Relaxed structures: P63/mmc Zn(0001) on Fm-3m Rh(111)

1 cell of Zn(0001) on 1 of Rh(111), with [2-1-10] along [10-1]; the film is strained by +2.1% and +2.1% in the plane and −4.7% along its normal. The learned potential PET-MAD placed the film on the substrate, for up to three pairs of terminations. DFT then relaxed up to 6 Å on each side of the interface, with the rest of the substrate held and the rest of the film rigid, and the same atoms of each slab alone.

The interface (Rh6Zn5), relaxed in r2SCAN+rVV10:
11
Lattice="2.6831 0 0 -1.3416 2.3237 0 0 0 35.84" pbc="T T F"
Rh 1.344 0.774 7.017
Rh 0.001 1.547 9.156
Rh 0.006 0.005 11.319
Rh 1.344 0.78 13.504
Rh 0.008 1.551 15.674
Rh 0 0.007 17.858
Zn 0.002 1.555 19.937
Zn 0.002 0.006 22.145
Zn 0.008 1.552 24.38
Zn 0.006 0.003 26.602
Zn 0.004 1.555 28.913

The strained slab of P63/mmc Zn(0001) alone (Zn5), relaxed in r2SCAN+rVV10:
5
Lattice="2.6831 0 0 -1.3416 2.3237 0 0 0 22.4" pbc="T T F"
Zn 0.003 1.553 6.587
Zn -0.002 0.006 8.926
Zn 0.003 1.553 11.199
Zn 0.001 0.004 13.422
Zn -0.002 1.556 15.733
